Relaxed crystal structures

CuTa12Mo11O48 (Fmmm), relaxed in r2SCAN+U:
{"group": "Fmmm", "cell": {"a": 13.433, "b": 13.672, "c": 18.689}, "sites": [["Cu", "4a", 0, 0, 0], ["Mo", "8i", 0, 0, 0.1653], ["Mo", "8i", 0, 0, 0.3346], ["Mo", "4b", 0, 0, 0.5], ["Mo", "8e", 0.25, 0.25, 0], ["Mo", "16j", 0.25, 0.25, 0.1665], ["Ta", "16n", 0.2447, 0, 0.0827], ["Ta", "8d", 0.25, 0, 0.25], ["Ta", "16m", 0, 0.2494, 0.0831], ["Ta", "8c", 0, 0.25, 0.25], ["O", "16n", 0.1013, 0, 0.0793], ["O", "16n", 0.1047, 0, 0.2502], ["O", "16n", 0.1051, 0, 0.4202], ["O", "32p", 0.145, 0.2519, 0.0832], ["O", "16l", 0.1452, 0.25, 0.25], ["O", "8h", 0, 0.164, 0], ["O", "16m", 0, 0.1572, 0.1662], ["O", "16m", 0, 0.156, 0.3326], ["O", "8h", 0, 0.351, 0], ["O", "16o", 0.2485, 0.0935, 0], ["O", "32p", 0.2488, 0.0929, 0.1661]]}

PdTa12Mo11O48 (Fmmm), relaxed in r2SCAN+U:
{"group": "Fmmm", "cell": {"a": 13.494, "b": 13.651, "c": 18.741}, "sites": [["Pd", "4a", 0, 0, 0], ["Mo", "8i", 0, 0, 0.1676], ["Mo", "8i", 0, 0, 0.334], ["Mo", "4b", 0, 0, 0.5], ["Mo", "8e", 0.25, 0.25, 0], ["Mo", "16j", 0.25, 0.25, 0.1666], ["Ta", "16n", 0.2471, 0, 0.0832], ["Ta", "8d", 0.25, 0, 0.25], ["Ta", "16m", 0, 0.2495, 0.0835], ["Ta", "8c", 0, 0.25, 0.25], ["O", "16n", 0.1066, 0, 0.0871], ["O", "16n", 0.1053, 0, 0.2503], ["O", "16n", 0.1031, 0, 0.4197], ["O", "32p", 0.1446, 0.2512, 0.0831], ["O", "16l", 0.1449, 0.25, 0.25], ["O", "8h", 0, 0.1623, 0], ["O", "16m", 0, 0.1573, 0.1664], ["O", "16m", 0, 0.1563, 0.3328], ["O", "8h", 0, 0.3499, 0], ["O", "16o", 0.2488, 0.0932, 0], ["O", "32p", 0.2518, 0.0933, 0.1666]]}

CuTa12Mo11O48 (C2), relaxed in PBE0:
{"group": "C2", "cell": {"a": 13.436, "b": 18.526, "c": 9.555, "beta": 134.63}, "sites": [["Cu", "2a", 0, 0, 0], ["Ta", "4c", 0.2445, 0.0925, 0.4873], ["Ta", "4c", 0.2466, 0.7604, 0.4913], ["Ta", "4c", 0.2485, 0.0877, 0.0081], ["Ta", "4c", 0.2485, 0.4287, 0.4952], ["Ta", "4c", 0.2495, 0.7542, 0.0074], ["Ta", "4c", 0.2497, 0.9209, 0.9917], ["Mo", "2a", 0, 0.1749, 0], ["Mo", "2a", 0, 0.3379, 0], ["Mo", "2a", 0, 0.5126, 0], ["Mo", "2a", 0, 0.6692, 0], ["Mo", "2a", 0, 0.8459, 0], ["Mo", "2b", 0, 0.0062, 0.5], ["Mo", "2b", 0, 0.1712, 0.5], ["Mo", "2b", 0, 0.3395, 0.5], ["Mo", "2b", 0, 0.5039, 0.5], ["Mo", "2b", 0, 0.6733, 0.5], ["Mo", "2b", 0, 0.8371, 0.5], ["O", "4c", 0.1008, 0.7595, 0.0022], ["O", "4c", 0.1016, 0.4239, 0.0021], ["O", "4c", 0.1031, 0.0882, 0.4953], ["O", "4c", 0.1033, 0.2537, 0.9975], ["O", "4c", 0.1039, 0.7545, 0.4955], ["O", "4c", 0.1047, 0.0999, 0.003], ["O", "4c", 0.1047, 0.4209, 0.4972], ["O", "4c", 0.1051, 0.5881, 0.5032], ["O", "4c", 0.1052, 0.9209, 0.5027], ["O", "4c", 0.1061, 0.2547, 0.5042], ["O", "4c", 0.1059, 0.9125, 0.9942], ["O", "4c", 0.1079, 0.5915, 0.9964], ["O", "4c", 0.1527, 0.3393, 0.8127], ["O", "4c", 0.1542, 0.0066, 0.8136], ["O", "4c", 0.1541, 0.6748, 0.8122], ["O", "4c", 0.1545, 0.8417, 0.3089], ["O", "4c", 0.1547, 0.1756, 0.3092], ["O", "4c", 0.1547, 0.5088, 0.3086], ["O", "4c", 0.156, 0.3384, 0.3119], ["O", "4c", 0.1569, 0.672, 0.3131], ["O", "4c", 0.1579, 0.1725, 0.8117], ["O", "4c", 0.1586, 0.0062, 0.3169], ["O", "4c", 0.1601, 0.5039, 0.8132], ["O", "4c", 0.1606, 0.8371, 0.8119]]}

MnTa12Mo11O48 (Fmmm), relaxed in r2SCAN+U:
{"group": "Fmmm", "cell": {"a": 13.442, "b": 13.686, "c": 18.682}, "sites": [["Mn", "4a", 0, 0, 0], ["Mo", "8i", 0, 0, 0.1654], ["Mo", "8i", 0, 0, 0.3342], ["Mo", "4b", 0, 0, 0.5], ["Mo", "8e", 0.25, 0.25, 0], ["Mo", "16j", 0.25, 0.25, 0.1666], ["Ta", "16n", 0.2477, 0, 0.0829], ["Ta", "8d", 0.25, 0, 0.25], ["Ta", "16m", 0, 0.2494, 0.0826], ["Ta", "8c", 0, 0.25, 0.25], ["O", "16n", 0.0991, 0, 0.0771], ["O", "16n", 0.1048, 0, 0.2507], ["O", "16n", 0.1078, 0, 0.4174], ["O", "32p", 0.1451, 0.2507, 0.0835], ["O", "16l", 0.1451, 0.25, 0.25], ["O", "8h", 0, 0.1598, 0], ["O", "16m", 0, 0.1567, 0.1666], ["O", "16m", 0, 0.1564, 0.3331], ["O", "8h", 0, 0.3449, 0], ["O", "16o", 0.2486, 0.0934, 0], ["O", "32p", 0.2468, 0.0928, 0.1661]]}

BeTa12Mo11O48 (Fmm2), relaxed in r2SCAN+U:
{"group": "Fmm2", "cell": {"a": 13.365, "b": 13.623, "c": 18.74}, "sites": [["Be", "4a", 0, 0, 0], ["Ta", "8c", 0, 0.2439, 0.0953], ["Ta", "8c", 0, 0.2488, 0.7629], ["Ta", "8c", 0, 0.2487, 0.9303], ["Ta", "8d", 0.2428, 0, 0.1007], ["Ta", "8d", 0.2433, 0, 0.9359], ["Ta", "8d", 0.2493, 0, 0.7678], ["Mo", "4a", 0, 0, 0.1839], ["Mo", "4a", 0, 0, 0.3544], ["Mo", "4a", 0, 0, 0.5189], ["Mo", "4a", 0, 0, 0.685], ["Mo", "4a", 0, 0, 0.8543], ["Mo", "8b", 0.25, 0.25, 0.0208], ["Mo", "8b", 0.25, 0.25, 0.1873], ["Mo", "8b", 0.25, 0.25, 0.3544], ["O", "8c", 0, 0.1523, 0.5194], ["O", "8c", 0, 0.1556, 0.0172], ["O", "8c", 0, 0.1561, 0.1849], ["O", "8c", 0, 0.1561, 0.353], ["O", "8c", 0, 0.1562, 0.686], ["O", "8c", 0, 0.1561, 0.8517], ["O", "8d", 0.0959, 0, 0.946], ["O", "8d", 0.1016, 0, 0.5992], ["O", "8d", 0.1029, 0, 0.1008], ["O", "8d", 0.1037, 0, 0.7706], ["O", "8d", 0.1051, 0, 0.271], ["O", "8d", 0.1075, 0, 0.4396], ["O", "16e", 0.1446, 0.2494, 0.1049], ["O", "16e", 0.1452, 0.2488, 0.2717], ["O", "16e", 0.145, 0.2494, 0.4386], ["O", "16e", 0.2457, 0.0929, 0.8548], ["O", "16e", 0.249, 0.093, 0.6866], ["O", "16e", 0.2489, 0.0937, 0.02]]}

CuTa8Mo7O32 (Fmmm), relaxed in r2SCAN+U:
{"group": "Fmmm", "cell": {"a": 13.368, "b": 13.676, "c": 12.477}, "sites": [["Cu", "4a", 0, 0, 0], ["Mo", "8i", 0, 0, 0.2486], ["Mo", "4b", 0, 0, 0.5], ["Mo", "8e", 0.25, 0.25, 0], ["Mo", "8f", 0.25, 0.25, 0.25], ["Ta", "16n", 0.2454, 0, 0.1243], ["Ta", "16m", 0, 0.248, 0.1247], ["O", "16n", 0.1019, 0, 0.1196], ["O", "16n", 0.1036, 0, 0.3786], ["O", "32p", 0.1451, 0.2513, 0.125], ["O", "8h", 0, 0.1627, 0], ["O", "16m", 0, 0.1562, 0.2485], ["O", "8h", 0, 0.3507, 0], ["O", "16o", 0.2497, 0.0934, 0], ["O", "16k", 0.25, 0.0929, 0.25]]}

CuTa12Mo11O48 (Cmmm), relaxed in r2SCAN+U:
{"group": "Cmmm", "cell": {"a": 13.432, "b": 13.669, "c": 9.346}, "sites": [["Cu", "2a", 0, 0, 0], ["Mo", "4k", 0, 0, 0.3308], ["Mo", "2b", 0.5, 0, 0], ["Mo", "4l", 0, 0.5, 0.3306], ["Mo", "4e", 0.25, 0.25, 0], ["Mo", "8m", 0.25, 0.25, 0.3331], ["Ta", "8o", 0.2447, 0, 0.1654], ["Ta", "4h", 0.2499, 0, 0.5], ["Ta", "8n", 0, 0.2483, 0.1662], ["Ta", "4j", 0, 0.2535, 0.5], ["O", "8o", 0.1014, 0, 0.1586], ["O", "4h", 0.1047, 0, 0.5], ["O", "8o", 0.395, 0, 0.1598], ["O", "4h", 0.3952, 0, 0.5], ["O", "16r", 0.145, 0.2517, 0.1664], ["O", "8q", 0.1452, 0.2508, 0.5], ["O", "4i", 0, 0.1633, 0], ["O", "8n", 0, 0.1577, 0.3331], ["O", "4i", 0, 0.3507, 0], ["O", "8n", 0, 0.3445, 0.334], ["O", "8p", 0.2486, 0.0935, 0], ["O", "16r", 0.2488, 0.0929, 0.3322]]}

CuTa12Mo11O48 (P1), relaxed in r2SCAN+U:
{"group": "P1", "cell": {"a": 9.567, "b": 9.568, "c": 11.534, "alpha": 114.16, "beta": 113.82, "gamma": 90.98}, "sites": [["Cu", "1a", 0, 0, 0], ["Ta", "1a", 0.0062, 0.5079, 0.0215], ["Ta", "1a", 0.1541, 0.1569, 0.3194], ["Ta", "1a", 0.1735, 0.6698, 0.3527], ["Ta", "1a", 0.3271, 0.3292, 0.6646], ["Ta", "1a", 0.3348, 0.8392, 0.6831], ["Ta", "1a", 0.4918, 0.4941, 0.0033], ["Ta", "1a", 0.5036, 0.0119, 0.0221], ["Ta", "1a", 0.669, 0.6666, 0.3433], ["Ta", "1a", 0.672, 0.6769, 0.8463], ["Ta", "1a", 0.6772, 0.1708, 0.3533], ["Ta", "1a", 0.8365, 0.341, 0.684], ["Ta", "1a", 0.8398, 0.8416, 0.6841], ["Mo", "1a", 0.0006, 0.0007, 0.5075], ["Mo", "1a", 0.1613, 0.1645, 0.8421], ["Mo", "1a", 0.1625, 0.6691, 0.839], ["Mo", "1a", 0.3301, 0.3315, 0.1764], ["Mo", "1a", 0.3354, 0.8303, 0.1723], ["Mo", "1a", 0.4974, 0.9978, 0.5029], ["Mo", "1a", 0.4988, 0.4986, 0.5071], ["Mo", "1a", 0.6584, 0.1664, 0.8324], ["Mo", "1a", 0.8315, 0.3272, 0.1653], ["Mo", "1a", 0.8346, 0.8361, 0.1745], ["Mo", "1a", 0.9972, 0.4982, 0.5033], ["O", "1a", 0.0072, 0.8193, 0.8325], ["O", "1a", 0.0093, 0.3204, 0.837], ["O", "1a", 0.0174, 0.0255, 0.343], ["O", "1a", 0.0191, 0.5154, 0.3328], ["O", "1a", 0.1402, 0.6419, 0.0022], ["O", "1a", 0.1484, 0.1499, 0.9978], ["O", "1a", 0.1549, 0.8417, 0.5067], ["O", "1a", 0.158, 0.3478, 0.5134], ["O", "1a", 0.1744, 0.4873, 0.1724], ["O", "1a", 0.184, 0.6876, 0.669], ["O", "1a", 0.1896, 0.1895, 0.6834], ["O", "1a", 0.199, 0.9917, 0.1979], ["O", "1a", 0.3104, 0.3177, 0.3455], ["O", "1a", 0.3122, 0.8022, 0.3356], ["O", "1a", 0.3188, 0.0126, 0.8403], ["O", "1a", 0.3215, 0.5116, 0.8422], ["O", "1a", 0.3433, 0.6562, 0.5102], ["O", "1a", 0.3461, 0.1595, 0.513], ["O", "1a", 0.3493, 0.3512, 0.0062], ["O", "1a", 0.3522, 0.8552, 0.0013], ["O", "1a", 0.4669, 0.9767, 0.6658], ["O", "1a", 0.4893, 0.4896, 0.6872], ["O", "1a", 0.4905, 0.1798, 0.1782], ["O", "1a", 0.4912, 0.6739, 0.1689], ["O", "1a", 0.5067, 0.3253, 0.8405], ["O", "1a", 0.5127, 0.8181, 0.8375], ["O", "1a", 0.5174, 0.519, 0.338], ["O", "1a", 0.5271, 0.0154, 0.3359], ["O", "1a", 0.6362, 0.1404, 0.9968], ["O", "1a", 0.6437, 0.6452, 0.9945], ["O", "1a", 0.6517, 0.8381, 0.5007], ["O", "1a", 0.6565, 0.3436, 0.5048], ["O", "1a", 0.6742, 0.4874, 0.1668], ["O", "1a", 0.676, 0.9898, 0.1704], ["O", "1a", 0.6803, 0.192, 0.6655], ["O", "1a", 0.6877, 0.6829, 0.6835], ["O", "1a", 0.7931, 0.0044, 0.8061], ["O", "1a", 0.8108, 0.3053, 0.3324], ["O", "1a", 0.8121, 0.8131, 0.3388], ["O", "1a", 0.8183, 0.5172, 0.8414], ["O", "1a", 0.8385, 0.6514, 0.5007], ["O", "1a", 0.8419, 0.8445, 0.9935], ["O", "1a", 0.8477, 0.1608, 0.5123], ["O", "1a", 0.8497, 0.3523, 0.9961], ["O", "1a", 0.9724, 0.4792, 0.6696], ["O", "1a", 0.9819, 0.978, 0.6732], ["O", "1a", 0.9879, 0.1762, 0.1691], ["O", "1a", 0.9901, 0.6785, 0.1759]]}
